Relaxed point defects in Al2SbAs (Pmn21)

Each is one defect in a periodic cell, named by the atoms that it adds and removes. Nearby atoms may have rearranged, and its site needn't be the most stable one. Unless it was free, the lattice is the bulk crystal's, which may come from another functional.

Sb in place of one Al atom (Al63As32Sb33, charge +2), loosely relaxed in r2SCAN+rVV10:
128
Lattice="-8.3286 0 -13.7154 -8.3286 0 13.7154 -8.3286 14.4617 0" pbc="T T T"
As -10.427 4.396 -11.061
As -12.496 7.735 -11.058
Sb -14.577 11.294 -11.084
Sb -8.333 0.73 -10.947
Al -8.329 3.342 -10.301
Al -14.512 13.798 -10.276
Al -10.413 6.687 -10.151
Al -12.478 10.009 -10.123
Sb -8.331 3.147 -7.662
As -12.493 10.073 -7.651
Sb -18.739 13.721 -7.665
Sb -14.58 13.72 -7.665
Sb -12.499 3.157 -7.646
As -14.577 6.735 -7.627
As -10.41 6.733 -7.628
As -16.659 10.076 -7.643
Al -12.494 0.631 -6.862
Al -18.743 11.184 -6.884
Al -14.573 11.184 -6.884
Al -8.33 0.625 -6.848
Al -14.581 4.459 -6.702
Al -10.415 4.456 -6.7
Al -16.658 7.796 -6.728
Al -12.493 7.794 -6.73
Sb -8.329 0.749 -4.237
Sb -12.474 0.754 -4.246
Sb -4.186 0.754 -4.245
As -14.572 4.396 -4.222
As -10.406 4.395 -4.224
As -6.251 4.395 -4.223
As -16.658 7.741 -4.198
As -12.494 7.734 -4.199
As -8.33 7.737 -4.198
Sb -18.739 11.315 -4.239
Sb -14.574 11.315 -4.239
Sb -10.412 11.302 -4.235
Al -12.487 3.283 -3.469
Al -4.171 3.282 -3.467
Al -10.434 13.834 -3.489
Al -8.329 3.28 -3.45
Al -18.734 13.835 -3.436
Al -14.583 13.834 -3.435
Al -14.578 6.679 -3.307
Al -10.411 6.674 -3.301
Al -6.248 6.674 -3.301
Al -16.656 10.022 -3.274
Al -12.5 10.013 -3.277
Al -8.328 10.013 -3.28
Sb -22.712 13.681 -0.853
Sb -12.47 3.18 -0.82
Sb -8.329 3.157 -0.804
Sb -4.184 3.178 -0.818
Sb -16.655 3.293 -0.831
As -18.731 6.733 -0.772
As -14.586 6.733 -0.772
As -10.407 6.74 -0.77
As -6.249 6.74 -0.77
As -20.809 10.077 -0.798
As -16.659 10.079 -0.794
As -12.508 10.076 -0.798
As -8.329 10.087 -0.803
Sb -18.731 13.71 -0.82
Sb -14.583 13.71 -0.818
Sb -10.601 13.678 -0.849
Sb -16.656 0.603 -0.016
Al -8.328 0.642 0.016
Al -22.9 11.131 0.006
Al -10.414 11.129 0.008
Al -18.733 11.187 -0.005
Al -14.583 11.186 -0.005
Al -12.404 0.703 0.054
Al -4.252 0.701 0.055
Al -20.824 7.795 0.132
Al -16.658 7.807 0.14
Al -12.49 7.794 0.133
Al -8.328 7.802 0.133
Al -18.809 4.478 0.2
Al -14.501 4.478 0.2
Al -10.391 4.469 0.173
Al -6.264 4.468 0.172
Sb -8.33 0.75 2.626
Sb -12.477 0.759 2.649
As -10.407 4.393 2.646
As -6.251 4.393 2.645
Sb -18.736 11.319 2.633
Sb -14.575 11.318 2.633
Sb -10.408 11.293 2.634
Sb -4.186 0.759 2.65
As -14.56 4.396 2.655
As -16.658 7.739 2.663
As -12.492 7.734 2.658
As -8.33 7.737 2.658
Al -12.479 3.289 3.436
Al -8.329 3.276 3.421
Al -4.179 3.289 3.435
Al -10.48 13.797 3.439
Al -18.724 13.835 3.451
Al -14.595 13.834 3.451
Al -14.575 6.687 3.565
Al -10.41 6.673 3.563
Al -6.249 6.673 3.562
Al -16.656 10.018 3.595
Al -12.506 10.008 3.593
Al -8.327 10.003 3.606
Sb -8.332 3.148 6.069
Sb -12.494 3.156 6.07
As -14.578 6.733 6.088
As -10.411 6.735 6.088
As -16.659 10.075 6.069
As -12.497 10.073 6.065
Sb -18.74 13.723 6.065
Sb -14.579 13.723 6.065
Al -18.741 11.188 6.83
Al -14.576 11.187 6.83
Al -12.495 0.63 6.855
Al -8.33 0.626 6.874
Al -14.575 4.456 7.016
Al -10.41 4.458 7.014
Al -16.658 7.796 6.988
Al -12.493 7.794 6.986
Sb -8.329 0.734 9.511
As -10.415 4.395 9.494
As -12.492 7.733 9.516
Sb -14.571 11.301 9.48
Al -8.328 3.276 10.197
Al -14.553 13.833 10.224
Al -10.409 6.678 10.409
Al -12.483 10.012 10.438

One interstitial Al atom (Al65As32Sb32, charge +2, atomic moments summing to 0.4 μB), relaxed in r2SCAN+rVV10:
129
Lattice="-8.3286 0 -13.7154 -8.3286 0 13.7154 -8.3286 14.4617 0" pbc="T T T"
Sb -8.325 0.737 -11.072
As -10.412 4.387 -11.083
Sb -14.576 11.308 -11.087
As -12.493 7.734 -11.049
Al -8.33 3.277 -10.314
Al -14.555 13.828 -10.308
Al -10.411 6.666 -10.162
Al -12.491 10.017 -10.142
Sb -12.494 3.155 -7.663
Sb -8.332 3.156 -7.666
As -16.705 10.055 -7.672
Sb -18.74 13.723 -7.669
Sb -14.582 13.733 -7.654
As -14.575 6.734 -7.63
As -10.411 6.733 -7.63
As -12.494 10.086 -7.643
Al -14.642 11.142 -6.92
Al -18.76 11.199 -6.882
Al -12.493 0.636 -6.847
Al -8.358 0.649 -6.829
Al -14.571 4.451 -6.696
Al -10.416 4.451 -6.696
Al -16.659 7.783 -6.732
Al -12.492 7.784 -6.723
Al -12.491 12.743 -5.694
Sb -12.494 0.75 -4.235
Sb -4.167 0.743 -4.241
Sb -8.353 0.76 -4.227
As -14.572 4.392 -4.221
As -10.415 4.392 -4.221
As -6.263 4.391 -4.226
As -16.651 7.73 -4.204
As -12.494 7.733 -4.199
As -8.337 7.73 -4.203
Sb -18.744 11.331 -4.238
Sb -14.586 11.318 -4.235
Sb -10.399 11.318 -4.235
Al -12.493 3.277 -3.443
Al -8.342 3.287 -3.432
Al -4.165 3.356 -3.443
Al -18.754 13.845 -3.405
Al -14.626 13.869 -3.384
Al -10.363 13.869 -3.383
Al -14.574 6.664 -3.293
Al -10.414 6.664 -3.293
Al -6.244 6.674 -3.296
Al -16.724 9.984 -3.246
Al -12.493 9.987 -3.245
Al -8.26 9.984 -3.246
Sb -16.661 3.148 -0.793
Sb -8.331 3.149 -0.794
Sb -4.167 3.144 -0.814
Sb -12.496 3.154 -0.8
As -18.744 6.729 -0.773
As -14.578 6.731 -0.772
As -10.41 6.732 -0.772
As -6.243 6.73 -0.773
As -20.822 10.073 -0.787
As -16.659 10.076 -0.785
As -12.494 10.07 -0.786
As -8.329 10.076 -0.785
Sb -22.904 13.723 -0.796
Sb -18.744 13.722 -0.796
Sb -14.578 13.72 -0.786
Sb -10.413 13.72 -0.786
Al -16.649 0.627 0.022
Al -12.495 0.632 0.007
Al -8.341 0.628 0.02
Al -4.166 0.628 0.009
Al -22.899 11.195 -0.021
Al -18.745 11.194 -0.02
Al -14.574 11.186 -0.022
Al -10.414 11.186 -0.022
Al -20.822 7.794 0.134
Al -16.659 7.787 0.126
Al -12.493 7.784 0.13
Al -8.327 7.787 0.125
Al -18.74 4.45 0.156
Al -6.249 4.45 0.155
Al -14.578 4.452 0.154
Al -10.412 4.452 0.154
Sb -8.329 0.736 2.643
Sb -12.492 0.755 2.628
Sb -4.164 0.75 2.62
As -14.582 4.394 2.628
As -10.403 4.393 2.629
As -6.245 4.388 2.632
Sb -18.735 11.308 2.63
Sb -14.568 11.318 2.62
Sb -10.414 11.319 2.619
As -16.659 7.731 2.653
As -12.493 7.733 2.657
As -8.328 7.731 2.652
Al -12.493 3.296 3.372
Al -8.327 3.276 3.401
Al -4.164 3.28 3.407
Al -18.756 13.829 3.405
Al -14.569 13.839 3.433
Al -10.415 13.84 3.432
Al -10.41 6.671 3.55
Al -14.576 6.671 3.55
Al -6.248 6.667 3.553
Al -16.644 10.009 3.566
Al -12.491 10.012 3.581
Al -8.339 10.01 3.564
Sb -8.328 3.156 6.049
Sb -12.493 3.273 6.024
As -16.613 10.056 6.045
Sb -14.576 13.723 6.047
As -14.575 6.743 6.082
As -10.412 6.743 6.082
As -12.494 10.074 6.059
Sb -18.735 13.737 6.059
Al -12.494 0.777 6.776
Al -18.675 11.145 6.794
Al -14.555 11.199 6.835
Al -8.3 0.649 6.886
Al -14.608 4.477 7.02
Al -10.378 4.477 7.021
Al -16.655 7.783 6.984
Al -12.493 7.8 6.99
Sb -8.308 0.76 9.488
As -10.394 4.391 9.49
As -12.494 7.739 9.519
Sb -14.568 11.331 9.479
Al -8.316 3.286 10.284
Al -14.563 13.846 10.31
Al -10.416 6.675 10.419
Al -12.492 10.013 10.456

Al in place of one As atom (Al65As31Sb32, charge -2), relaxed in r2SCAN+rVV10:
128
Lattice="-8.3286 0 -13.7154 -8.3286 0 13.7154 -8.3286 14.4617 0" pbc="T T T"
Sb -8.329 0.775 -11.083
As -10.449 4.389 -11.07
As -12.516 7.722 -11.057
Sb -14.562 11.319 -11.084
Al -8.328 3.333 -10.325
Al -14.578 13.851 -10.294
Al -12.456 10.009 -10.159
Al -10.385 6.703 -10.145
Sb -12.488 3.15 -7.669
Sb -8.329 3.174 -7.663
As -16.658 10.081 -7.661
As -12.481 10.078 -7.669
Sb -18.74 13.736 -7.674
Sb -14.576 13.736 -7.674
As -14.574 6.736 -7.637
As -10.436 6.72 -7.593
Al -12.499 0.631 -6.852
Al -8.329 0.647 -6.863
Al -18.754 11.196 -6.905
Al -14.561 11.197 -6.905
Al -14.573 4.448 -6.719
Al -10.42 4.458 -6.678
Al -16.656 7.796 -6.736
Al -12.485 7.8 -6.726
Sb -18.75 11.326 -4.26
Sb -14.562 11.326 -4.26
Sb -12.491 0.743 -4.234
Sb -8.328 0.747 -4.242
Sb -4.165 0.743 -4.234
As -14.573 4.379 -4.245
As -10.412 4.383 -4.202
As -6.245 4.382 -4.201
As -16.657 7.732 -4.209
As -8.328 7.741 -4.204
As -12.486 7.753 -4.204
Sb -10.42 11.322 -4.21
Al -12.497 3.272 -3.44
Al -8.329 3.271 -3.433
Al -4.161 3.272 -3.44
Al -18.735 13.841 -3.423
Al -14.578 13.84 -3.422
Al -10.411 13.846 -3.41
Al -14.553 6.66 -3.324
Al -10.408 6.675 -3.302
Al -6.249 6.675 -3.302
Al -16.656 10.038 -3.318
Al -12.503 10.022 -3.25
Al -8.326 10.02 -3.271
As -16.659 10.082 -0.874
Sb -8.331 3.149 -0.79
Sb -16.66 3.175 -0.797
Sb -12.51 3.155 -0.796
Sb -4.15 3.155 -0.797
As -18.752 6.731 -0.838
As -14.564 6.732 -0.837
As -10.415 6.735 -0.77
As -6.243 6.736 -0.77
As -20.807 10.083 -0.775
As -12.509 10.082 -0.776
As -8.329 10.086 -0.789
Sb -22.908 13.732 -0.797
Sb -18.738 13.716 -0.811
Sb -14.577 13.714 -0.81
Sb -10.407 13.732 -0.796
Al -16.657 0.649 0.018
Al -12.484 0.629 0.006
Al -8.328 0.62 0.012
Al -4.174 0.629 0.006
Al -22.895 11.195 -0.015
Al -18.703 11.18 -0.004
Al -14.613 11.178 -0.003
Al -10.42 11.195 -0.016
Al -20.801 7.787 0.132
Al -16.658 7.8 0.105
Al -12.513 7.787 0.132
Al -8.328 7.798 0.124
Al -18.74 4.488 0.176
Al -14.576 4.488 0.175
Al -10.419 4.453 0.159
Al -6.24 4.452 0.158
Sb -12.486 0.743 2.618
Sb -8.328 0.742 2.627
Sb -4.171 0.744 2.618
As -14.534 4.385 2.642
As -10.41 4.395 2.638
As -6.246 4.395 2.637
Al -16.654 7.717 2.61
Sb -18.701 11.338 2.639
Sb -14.618 11.336 2.639
Sb -10.423 11.318 2.631
As -12.469 7.722 2.658
As -8.328 7.738 2.651
Al -12.495 3.261 3.391
Al -8.328 3.277 3.391
Al -4.16 3.263 3.391
Al -18.752 13.837 3.424
Al -14.56 13.835 3.422
Al -10.408 13.851 3.421
Al -10.408 6.692 3.537
Al -6.248 6.692 3.537
Al -14.598 6.698 3.57
Al -16.66 9.96 3.636
Al -12.531 10.01 3.555
Al -8.328 10.021 3.572
Sb -12.5 3.15 6.047
Sb -8.33 3.149 6.042
As -12.506 10.078 6.045
Sb -18.739 13.726 6.049
Sb -14.576 13.726 6.048
As -14.55 6.718 6.124
As -10.411 6.736 6.078
As -16.657 10.111 6.125
Al -12.487 0.631 6.864
Al -8.328 0.627 6.864
Al -18.738 11.2 6.858
Al -14.576 11.2 6.858
Al -10.414 4.448 6.996
Al -14.567 4.458 7.038
Al -16.657 7.799 6.962
Al -12.499 7.8 6.99
Sb -8.328 0.745 9.48
As -10.412 4.378 9.469
As -12.498 7.754 9.512
Sb -14.561 11.321 9.506
Al -8.328 3.28 10.27
Al -14.573 13.845 10.305
Al -10.432 6.659 10.39
Al -12.479 10.023 10.467
